Relaxed surfaces of La5Ga2Ni2Si4ClF (R3m)

Miller indices refer to the conventional cell with roughly a = 4.1 Å, c = 66.6 Å. A slab's termination, or an adsorbate's site, needn't be the most stable one. Unless it was free, the lattice is the bulk crystal's, which may come from another functional.

A (0001) slab (1 Cl, 1 F, 2 Ga, 5 La, 2 Ni and 4 Si atoms), relaxed in r2SCAN+rVV10 with the first 7 atoms held:
15
Lattice="4.0758 0 0 -2.0379 3.5298 0 0 0 36.1075" pbc="T T F"
La 0 2.353 13.435
Si 0 0 15.526
Ni 2.038 1.177 15.474
La 0 2.353 17.665
Ni 0 0 19.83
Si 2.038 1.177 19.806
La 0 2.353 21.908
F 0 0 7.705
La 0 2.353 8.786
Si 2.038 1.177 10.754
Ga 0 0 11.335
Ga 2.038 1.177 24.028
Si 0 0 24.517
La 0 2.353 26.511
Cl 2.038 1.177 28.249

A (11-23) slab (6 Cl, 6 F, 12 Ga, 30 La, 12 Ni and 24 Si atoms), relaxed in r2SCAN+rVV10 with the first 33 atoms held:
90
Lattice="7.0596 0 0 -1.1766 22.7611 0 0 0 27.6212" pbc="T T F"
Cl 2.353 19.12 11.682
F 0 21.314 11.879
La 2.353 22.177 11.957
Si 5.883 1.412 12.136
Ga 1.177 2.066 12.195
La 3.53 4.145 12.382
Si 1.177 6.228 12.569
Ni 5.883 6.176 12.565
La 3.53 8.358 12.761
Ni 1.177 10.515 12.955
Si 5.883 10.491 12.953
La 3.53 12.585 13.141
Ga 5.883 14.714 13.332
Si 1.177 15.103 13.367
La 3.53 17.099 13.547
Cl 5.883 18.938 13.712
F 3.53 21.131 13.909
La 5.883 21.995 13.987
Si 2.353 1.229 14.166
Ga 4.706 1.883 14.225
La 0 3.963 14.412
Ni 2.353 5.993 14.594
Si 4.706 6.046 14.599
La 0 8.175 14.791
Si 2.353 10.308 14.982
Ni 4.706 10.332 14.985
La 0 12.402 15.171
Ga 2.353 14.531 15.362
Si 4.706 14.921 15.397
La 0 16.917 15.576
Cl 2.353 18.756 15.742
F 0 20.949 15.939
La 2.353 21.812 16.017
Ga 1.238 2.564 7.866
La 3.473 0.248 7.964
Si 5.914 1.957 8.013
La 3.757 4.541 8.27
Si 1.261 6.378 8.465
F 0.6 21.516 8.543
Ni 6.055 6.571 8.826
La 3.497 8.689 8.756
Si 5.806 10.895 8.907
La 3.402 12.914 9.037
Ga 5.826 15.148 9.007
Ni 1.026 10.758 9.194
Si 1.197 15.452 9.179
La 3.553 17.246 9.455
F 3.407 21.713 9.697
Cl 5.582 19.319 9.794
La 5.883 22.404 9.859
Si 2.328 1.898 10.097
Ga 4.759 2.271 10.153
La 0.001 4.324 10.362
Ni 2.337 6.383 10.49
Si 4.636 6.422 10.59
La 0.007 8.525 10.687
Ni 4.718 10.666 10.893
Si 2.418 10.677 10.972
La 0.002 12.764 11.056
Ga 2.327 14.917 11.256
Si 4.737 15.178 11.26
La -0.03 17.247 11.416
Si 5.852 1.409 16.295
Ga 1.201 1.622 16.26
F 4.508 20.839 16.329
La 3.545 3.721 16.541
Si 1.135 5.828 16.582
Ni 5.889 5.829 16.654
La 3.543 7.992 16.858
Si 5.972 10.115 16.965
Ni 1.21 10.111 17.051
La 3.566 12.19 17.188
Ga 5.873 14.335 17.44
Si 1.221 14.601 17.491
La 3.525 16.634 17.719
La 5.89 21.781 17.938
Cl 5.94 18.412 18.045
Si 2.304 0.956 18.294
Ni 2.51 5.704 18.365
Ga 4.749 1.043 18.498
La 0.079 3.552 18.49
Si 4.792 5.633 18.647
Ni 4.556 9.903 18.723
La 0.051 7.788 18.789
Si 2.291 10.097 19.06
La -0.185 11.953 19.289
Si 4.736 14.464 19.583
Cl 2.109 18.249 19.647
Ga 2.324 13.973 19.688
La 0.085 16.216 19.723

A (10-17) slab (4 Cl, 4 F, 8 Ga, 20 La, 8 Ni and 16 Si atoms), relaxed in r2SCAN+rVV10 with the first 23 atoms held:
60
Lattice="4.0758 0 0 -2.0379 24.1195 0 0 0 28.5286" pbc="T T F"
Si 0 2.376 12.226
La 2.038 19.264 12.349
Si 2.038 11.957 12.5
La 2.038 4.788 12.601
Si 0 21.549 12.771
La 0 14.242 12.922
Si 0 7.202 12.976
Cl 2.038 16.379 13.397
Ga 2.038 22.568 13.653
La 2.038 0.813 14.045
Ni 2.038 7.627 14.073
Ni 0 3.13 14.455
La 0 9.982 14.47
Ga 2.038 12.393 14.846
F 2.038 19.253 14.857
Si 2.038 3.582 15.543
La 0 20.469 15.667
Si 0 13.162 15.818
La 0 5.993 15.919
Si 2.038 22.754 16.089
La 2.038 15.447 16.24
Si 2.038 8.408 16.293
Cl 0 17.584 16.715
La 0 7.513 7.969
Ga 2.038 9.838 8.023
Ni 0 1.051 8.103
F 2.038 17.099 8.353
Si 2.038 1.237 8.99
Si 0 10.64 9.08
La 0 18.102 9.068
La 0 3.539 9.358
Si 2.038 20.301 9.459
La 2.038 12.886 9.644
Si 2.038 6.05 9.664
Cl 0 15.065 9.97
Ga 0 21.352 10.226
Ni 0 6.403 10.738
La 2.038 23.669 10.678
Ni 2.038 1.956 11.157
La 2.038 8.761 11.186
Ga 0 11.182 11.485
F 0 18.007 11.471
Ga 0 23.741 16.98
La 0 1.981 17.325
Ni 0 8.781 17.373
Ni 2.038 4.323 17.803
La 2.038 11.211 17.862
F 0 20.511 18.21
Ga 0 13.644 18.373
Si 0 4.646 18.872
La 2.038 21.741 18.907
La 2.038 7.181 19.158
Si 2.038 14.732 19.177
Si 0 24.08 19.405
Si 0 9.495 19.536
La 0 16.799 19.501
Cl 2.038 18.883 20.166
Ni 2.038 9.627 20.442
Ga 0 0.771 20.468
La 2.038 3.109 20.531

A (1 0 -1 16) slab (4 Cl, 4 F, 8 Ga, 20 La, 8 Ni and 16 Si atoms), relaxed in r2SCAN+rVV10 with the first 30 atoms held:
60
Lattice="4.0758 0 0 0 29.4672 0 0 0 24.7104" pbc="T T F"
Si 2.038 16.194 10.536
Ga 0 21.712 10.542
Cl 2.038 27.229 10.548
Ni 0 10.607 10.588
La 0 25.057 10.823
Si 2.038 4.672 10.928
F 2.038 0.96 10.952
La 2.038 8.287 10.985
La 0 13.795 10.998
La 2.038 19.315 11.003
Si 2.038 22.764 11.198
La 0 2.379 11.303
Ga 0 5.928 11.414
Ni 0 16.965 11.425
Si 2.038 11.399 11.459
Cl 0 0.017 13.264
Ni 2.038 12.862 13.303
Si 0 18.45 13.251
Ga 2.038 23.967 13.258
La 2.038 27.312 13.538
Si 0 6.927 13.643
F 0 3.215 13.667
La 0 10.542 13.7
La 2.038 16.05 13.714
La 0 21.57 13.718
Si 0 25.019 13.913
La 2.038 4.634 14.018
Ga 2.038 8.184 14.129
Ni 2.038 19.22 14.141
Si 0 13.654 14.175
Ga 2.038 19.291 7.705
Cl 0 24.793 7.81
Si 0 13.886 8.002
Si 0 2.409 8.234
Ni 2.038 8.389 8.189
La 2.038 22.712 8.209
La 2.038 11.51 8.348
La 0 16.902 8.271
F 0 28.511 8.321
La 0 5.992 8.39
Si 0 20.416 8.438
Ga 2.038 3.696 8.532
La 2.038 0.204 8.616
Ni 2.038 14.673 8.661
Si 0 9.106 8.766
Si 2.038 20.744 15.932
Cl 2.038 2.295 16.106
Ni 0 15.154 16.067
La 0 0.145 16.159
Ga 0 26.255 16.202
Si 2.038 9.365 16.284
La 2.038 23.84 16.319
La 2.038 12.912 16.435
La 0 18.333 16.358
F 2.038 5.644 16.552
La 0 7.059 16.553
Ni 0 21.404 16.579
Si 2.038 27.556 16.56
Si 2.038 15.932 16.712
Ga 0 10.498 17.03

A (11-26) slab (6 Cl, 6 F, 12 Ga, 30 La, 12 Ni and 24 Si atoms), relaxed in r2SCAN+rVV10 with the first 32 atoms held:
90
Lattice="7.0596 0 0 2.3532 23.0332 0 0 0 27.5486" pbc="T T F"
Cl 5.883 18.895 11.706
La 7.06 8.079 11.832
F 3.53 21.062 12.095
Si 2.353 10.186 12.21
Ni 4.706 10.21 12.215
La 5.883 21.915 12.249
Si 5.883 0.854 12.603
La 7.06 12.256 12.582
Ga 1.177 1.5 12.719
Ga 2.353 14.36 12.961
Si 4.706 14.744 13.03
La 3.53 3.556 13.089
Ni 5.883 5.562 13.45
La 7.06 16.717 13.385
Si 1.177 5.614 13.459
Cl 2.353 18.534 13.711
La 3.53 7.718 13.837
F 7.06 20.701 14.101
Ni 1.177 9.85 14.221
Si 5.883 9.826 14.216
La 2.353 21.555 14.254
Si 2.353 0.494 14.609
La 3.53 11.895 14.588
Ga 4.706 1.14 14.725
Ga 5.883 13.999 14.967
Si 8.236 14.384 15.036
La 7.06 3.195 15.095
La 3.53 16.356 15.39
Ni 2.353 5.201 15.455
Si 4.706 5.253 15.465
Cl 5.883 18.173 15.717
La 7.06 7.357 15.843
La 7.118 8.883 8.008
Si 2.335 10.898 8.187
Ga 1.233 2.027 8.415
La 5.867 23.015 8.38
Ni 4.611 10.7 8.477
La 6.973 12.938 8.534
Si 5.882 1.776 8.552
Ga 2.302 15.2 8.695
Si 4.731 15.444 8.883
La 3.629 4.345 9.065
F 4.372 21.422 9.22
La 7.08 17.226 9.331
Si 1.208 6.406 9.374
Ni 5.985 6.397 9.693
Cl 2.067 19.246 9.798
La 3.562 8.448 9.857
F 7.034 21.638 10.035
Ni 1.198 10.533 10.167
La 2.391 22.318 10.208
Si 5.946 10.584 10.284
La 3.524 12.629 10.516
Si 2.349 1.58 10.624
Ga 4.77 1.889 10.701
Ga 5.854 14.748 10.911
Si 8.269 14.996 10.935
La 7.116 3.946 10.982
La 3.501 17.054 11.27
Ni 2.324 5.875 11.359
Si 4.646 5.933 11.493
F 3.711 20.442 16.129
Si 2.435 9.469 16.177
Ni 4.727 9.5 16.256
La 5.997 21.246 16.262
F 8.207 20.271 16.36
La 7.107 11.536 16.556
Si 5.887 0.503 16.748
Ga 1.222 0.706 16.726
Ga 2.349 13.644 17.021
La 3.567 2.723 17.143
Si 4.755 13.898 17.095
Si 1.185 4.833 17.413
Ni 5.962 4.838 17.448
La 7.058 15.898 17.492
La 3.613 6.928 17.871
Ni 1.002 9.137 17.891
Cl 2.413 17.656 17.969
Si 5.813 9.352 18.237
La 2.456 21.008 18.158
La 3.316 11.109 18.659
Si 4.708 22.923 18.696
Ga 7.169 22.965 18.915
La 7.211 2.415 19.116
Ni 2.604 4.474 19.12
Ga 5.851 13.049 19.228
Si 8.261 13.577 19.166
Si 4.83 4.361 19.293
La 3.615 15.304 19.458
Cl 5.64 17.332 19.562

A (11-20) slab (5 Cl, 5 F, 10 Ga, 25 La, 10 Ni and 20 Si atoms), relaxed in r2SCAN+rVV10:
75
Lattice="7.0596 0 0 2.3532 22.6697 0 0 0 23.7917" pbc="T T F"
Ga 4.678 2.742 7.51
Ga 2.372 15.315 7.524
Si 2.269 2.098 7.71
La 7.227 4.669 7.734
Si 4.803 15.67 7.682
Si 4.758 6.565 7.839
Si 2.297 11.118 7.845
La 6.968 13.135 7.774
La 7.182 17.49 7.772
Cl 2.302 19.577 7.788
La 6.967 0.154 7.898
La 7.019 8.894 7.893
Ni 2.496 6.806 8.145
F 7.222 21.871 8.117
Ni 4.566 10.945 8.15
La 3.56 17.662 9.731
Cl 5.969 19.438 9.736
La 3.462 0.057 9.788
Si 5.793 2.179 9.792
Ga 1.151 2.615 9.814
Ni 5.856 6.773 9.816
La 3.519 8.91 9.838
Ni 1.193 11.066 9.828
La 3.558 13.177 9.834
Ga 5.907 15.336 9.805
Si 8.321 15.582 9.77
F 3.415 21.915 9.799
La 3.477 4.676 9.889
Si 1.079 6.766 9.909
Si 5.965 11.106 9.912
La 6.95 0.07 11.896
Si 2.267 2.033 11.896
Ga 4.655 2.571 11.896
La 6.997 4.645 11.896
Ni 2.326 6.748 11.896
Si 4.722 6.8 11.896
La 7.066 8.944 11.896
Si 2.345 11.108 11.896
Ni 4.717 11.107 11.896
La 7.107 13.209 11.896
Ga 2.389 15.447 11.896
Si 4.764 15.735 11.896
La 7.137 17.658 11.896
Cl 2.434 19.549 11.896
F 7.002 21.854 11.896
La 3.477 4.676 13.902
Si 1.079 6.766 13.883
Si 5.965 11.106 13.88
La 3.462 0.057 14.004
Si 5.793 2.179 14
Ga 1.151 2.615 13.978
Ni 5.856 6.773 13.976
La 3.519 8.91 13.954
Ni 1.193 11.066 13.963
La 3.558 13.177 13.958
Ga 5.907 15.336 13.987
Si 8.321 15.582 14.022
F 3.415 21.915 13.993
La 3.56 17.662 14.06
Cl 5.969 19.438 14.055
Ni 2.496 6.806 15.647
Ni 4.566 10.945 15.642
F 7.222 21.871 15.674
La 6.967 0.154 15.894
La 7.019 8.894 15.899
Si 2.297 11.118 15.946
Si 4.758 6.565 15.952
La 6.968 13.135 16.017
La 7.182 17.49 16.02
Cl 2.302 19.577 16.004
Si 2.269 2.098 16.081
La 7.227 4.669 16.058
Si 4.803 15.67 16.11
Ga 4.678 2.742 16.281
Ga 2.372 15.315 16.267

A (0 1 -1 11) slab (4 Cl, 4 F, 8 Ga, 20 La, 8 Ni and 16 Si atoms), relaxed in r2SCAN+rVV10 with the first 24 atoms held:
60
Lattice="4.0758 0 0 2.0379 26.1041 0 0 0 28.7578" pbc="T T F"
Si 2.038 24.583 12.101
Ni 4.076 13.882 12.766
La 2.038 16.368 12.83
Ni 4.076 18.832 12.882
Cl 2.038 2.406 12.988
F 4.076 4.902 13.058
Si 2.038 7.978 13.46
La 4.076 10.945 13.799
Si 2.038 13.344 13.814
Ga 2.038 23.077 13.951
La 4.076 25.74 14.116
La 2.038 5.071 14.51
Ga 4.076 7.965 14.807
Si 4.076 17.644 14.914
La 2.038 20.054 14.934
Si 4.076 22.833 15.166
Ni 2.038 12.132 15.831
La 4.076 14.618 15.896
Ni 2.038 17.082 15.948
Cl 4.076 0.656 16.054
F 2.038 3.152 16.124
Si 4.076 6.228 16.525
La 2.038 9.195 16.864
Si 4.076 11.594 16.879
Ga 4.076 0.621 7.67
La 2.038 2.806 7.957
Si 2.038 0.091 8.95
La 2.038 23.499 8.856
Si 4.076 21.185 8.997
Cl 4.076 4.086 9.688
La 4.076 18.199 9.833
Ni 2.038 20.504 9.757
Ni 2.038 15.728 10.085
F 2.038 6.325 10.331
Si 4.076 10.225 10.552
La 2.038 12.715 10.739
Si 4.076 15.097 10.749
Ga 4.076 24.862 10.909
La 4.076 1.368 10.973
La 4.076 6.861 11.354
Ga 2.038 9.575 11.62
Si 2.038 19.396 11.834
La 4.076 21.799 11.962
Ga 4.076 21.47 17.212
La 2.038 23.911 17.317
La 4.076 3.344 17.565
Ga 2.038 6.186 17.852
Si 2.038 15.855 17.977
La 4.076 18.222 17.991
Si 2.038 20.667 18.15
Ni 4.076 15.22 18.634
La 2.038 12.744 18.891
Ni 4.076 10.414 18.991
Cl 4.076 25.102 19.147
F 4.076 1.382 19.17
Si 2.038 4.571 19.625
Si 2.038 9.757 19.814
La 4.076 7.408 19.922
La 2.038 1.768 20.413
Ga 4.076 4.176 20.999

A (2 0 -2 11) slab (7 Cl, 7 F, 14 Ga, 35 La, 14 Ni and 28 Si atoms), relaxed in r2SCAN+rVV10 with the first 50 atoms held:
105
Lattice="4.0758 0 0 -2.0379 47.1505 0 0 0 29.8455" pbc="T T F"
F 0 22.868 12.253
Cl 2.038 44.164 12.292
La 2.038 9.566 12.379
Ni 0 30.874 12.415
Ni 2.038 35.386 12.35
Si 2.038 16.725 12.783
Si 0 11.949 12.923
La 0 37.707 12.911
Ga 0 3.169 12.982
La 2.038 24.025 13.146
La 0 18.975 13.364
La 2.038 5.5 13.54
Si 2.038 31.247 13.532
Ga 2.038 40.086 13.456
Si 0 26.274 13.728
F 2.038 46.928 13.95
Ni 2.038 12.295 14.047
Cl 2.038 21.073 13.989
Ni 0 7.783 14.112
La 0 33.626 14.076
Si 0 40.785 14.48
La 0 14.616 14.608
Si 2.038 36.008 14.62
Ga 2.038 27.229 14.679
La 2.038 0.934 14.843
La 2.038 43.035 15.061
Si 2.038 8.156 15.229
Ga 2.038 16.995 15.153
La 0 29.559 15.237
Si 0 3.183 15.425
F 2.038 23.837 15.647
Ni 0 36.355 15.744
Cl 0 45.133 15.686
La 0 10.535 15.773
Ni 2.038 31.843 15.809
Si 0 17.694 16.177
Si 2.038 12.918 16.317
La 2.038 38.676 16.305
Ga 2.038 4.138 16.376
La 0 24.994 16.54
La 2.038 19.944 16.758
La 0 6.469 16.934
Si 0 32.216 16.926
Ga 0 41.055 16.85
Si 2.038 27.243 17.122
F 2.038 0.746 17.344
Ni 0 13.264 17.442
Cl 0 22.042 17.383
Ni 2.038 8.752 17.506
La 2.038 34.595 17.47
La 0 12.515 7.97
Ga 2.038 14.84 8.187
F 2.038 22.133 9.036
Si 0 15.616 9.285
Ni 2.038 30.247 9.301
Si 2.038 11.192 9.657
La 2.038 36.708 9.66
La 0 23.087 9.82
Ga 0 39.045 9.883
La 2.038 17.847 10.004
Si 0 30.342 10.2
Si 2.038 25.252 10.338
Cl 0 20.007 10.486
Ni 0 11.308 10.67
F 0 46.253 10.731
La 2.038 32.622 10.754
Ni 2.038 7.067 11.012
Si 2.038 39.775 11.004
Ga 0 26.258 11.174
Si 0 35.101 11.233
La 2.038 13.694 11.33
La 0 0.057 11.52
Ga 0 16.057 11.714
La 0 41.957 11.697
La 2.038 28.549 11.781
Si 0 7.197 11.921
Si 2.038 2.22 12.067
Si 2.038 41.965 17.881
Si 0 36.982 18.003
La 2.038 15.598 18.079
Ga 0 28.173 18.078
La 0 1.962 18.156
La 0 44.023 18.375
Si 0 9.031 18.627
La 2.038 30.496 18.605
Si 2.038 4.255 18.832
Ga 0 18.004 18.75
Ni 2.038 36.895 18.965
La 2.038 11.522 19.088
F 0 24.861 19.076
Cl 2.038 46.069 19.146
Ni 0 32.814 19.218
Si 2.038 19.019 19.639
Si 0 13.8 19.653
Ga 0 5.015 19.942
La 2.038 26.038 19.867
La 0 21.057 20.102
La 2.038 7.355 20.161
Si 2.038 33.112 20.322
Si 0 28.329 20.523
Ni 2.038 13.869 20.561
La 0 35.418 20.608
Cl 2.038 23.091 20.913
Ga 2.038 29.071 21.637
La 0 31.379 21.829
